Relaxed surfaces of ZnMg2O3 (C2/m)

Miller indices refer to the conventional cell with roughly a = 5.2 Å, b = 9.0 Å, c = 5.2 Å, beta = 109.5°. A slab's termination, or an adsorbate's site, needn't be the most stable one. Unless it was free, the lattice is the bulk crystal's, which may come from another functional.

A (131) slab (20 Mg, 30 O and 10 Zn atoms), relaxed in r2SCAN:
60
Lattice="6.6784 0 0 -2.6675 8.0244 0 0 0 22.8142" pbc="T T F"
O 1.017 0.315 7.14
O 3.702 5.682 7.136
Mg 3.001 1 7.205
O 5.012 1.664 7.165
Zn 0.341 2.339 7.207
O 2.355 2.998 7.173
Mg 4.352 3.672 7.196
O -0.333 4.349 7.172
Zn 1.683 5.007 7.211
Mg -0.972 6.346 7.217
O 1.013 7.027 7.176
Mg 3.023 7.684 7.211
Zn 1.018 0.33 9.285
O 3.04 1.009 9.273
Mg 5.033 1.67 9.293
O 0.343 2.357 9.329
Mg 2.351 3.005 9.299
O 4.362 3.647 9.271
Mg -0.324 4.335 9.29
O 1.67 4.998 9.328
Zn 3.688 5.673 9.279
O -0.955 6.328 9.297
Mg 1.021 7.012 9.288
O 2.993 7.699 9.293
O 1.005 0.313 11.421
Zn 3.022 0.992 11.404
O 5.053 1.648 11.406
Mg 0.353 2.332 11.407
O 2.331 3.016 11.408
Zn 4.361 3.672 11.41
O -0.3 4.351 11.394
Mg 1.698 5.011 11.42
O 3.689 5.697 11.428
Mg -0.981 6.344 11.407
O 1.027 6.991 11.386
Mg 3.018 7.677 11.395
Mg 1.029 0.329 13.524
O 3.021 1.017 13.544
Mg 5.032 1.659 13.515
O 0.362 2.307 13.485
Mg 2.35 2.994 13.521
O 4.344 3.655 13.541
Zn -0.313 4.335 13.53
O 1.723 4.989 13.521
Mg 3.695 5.677 13.527
O -1.007 6.36 13.517
Zn 1.028 7.016 13.535
O 3.046 7.691 13.487
O 1.038 0.316 15.642
Mg 3.031 0.992 15.619
O 5.028 1.666 15.641
Zn 0.364 2.325 15.608
O 2.371 3 15.649
Mg 4.382 3.664 15.609
Mg 1.693 5.004 15.603
O 3.702 5.661 15.638
Mg -0.991 6.343 15.598
Zn 3.033 7.682 15.603
O -0.312 4.349 15.675
O 1.014 7.006 15.678

A (10-1) slab (20 Mg, 30 O and 10 Zn atoms), relaxed in r2SCAN:
60
Lattice="5.9714 0 0 0 8.9678 0 0 0 22.8243" pbc="T T F"
O 4.47 2.999 7.139
O 4.47 5.969 7.139
O 1.505 0 7.166
O 4.467 0 7.177
Zn 0.002 1.489 7.209
Mg 2.987 1.506 7.199
O 1.501 2.997 7.179
Mg 2.985 4.484 7.229
Mg 5.97 4.484 7.218
O 1.501 5.97 7.179
Zn 0.002 7.479 7.209
Mg 2.987 7.462 7.199
Mg 1.489 0 9.3
Mg 4.476 0 9.3
O 0.012 1.477 9.333
O 2.967 1.476 9.273
Mg 1.488 2.973 9.292
Zn 4.477 2.988 9.287
O 0.025 4.484 9.297
O 2.952 4.484 9.304
Mg 1.488 5.995 9.292
Zn 4.477 5.98 9.287
O 0.012 7.491 9.333
O 2.967 7.492 9.273
O 1.462 0 11.418
O 4.496 0 11.407
Zn 2.979 1.494 11.412
Mg 5.964 1.508 11.412
O 1.473 3.007 11.39
O 4.484 3.007 11.434
Mg 2.979 4.484 11.412
Mg 5.964 4.484 11.412
O 1.473 5.961 11.39
O 4.484 5.961 11.434
Zn 2.979 7.474 11.412
Mg 5.964 7.46 11.412
Mg 1.481 0 13.524
Mg 4.468 0 13.525
O 5.946 1.477 13.492
Zn 1.481 2.988 13.537
Mg 4.47 2.973 13.533
O 3.006 4.484 13.52
O 5.932 4.484 13.527
Zn 1.481 5.98 13.537
Mg 4.47 5.995 13.533
O 5.946 7.491 13.492
O 2.99 1.476 13.551
O 2.99 7.492 13.551
O 1.49 0 15.647
Mg 2.97 1.506 15.625
Zn 5.955 1.489 15.615
O 4.457 2.997 15.645
Mg 2.972 4.484 15.596
Mg 5.959 4.484 15.606
O 4.457 5.97 15.645
Mg 2.97 7.462 15.625
Zn 5.955 7.479 15.615
O 4.453 0 15.659
O 1.487 2.999 15.685
O 1.487 5.969 15.685
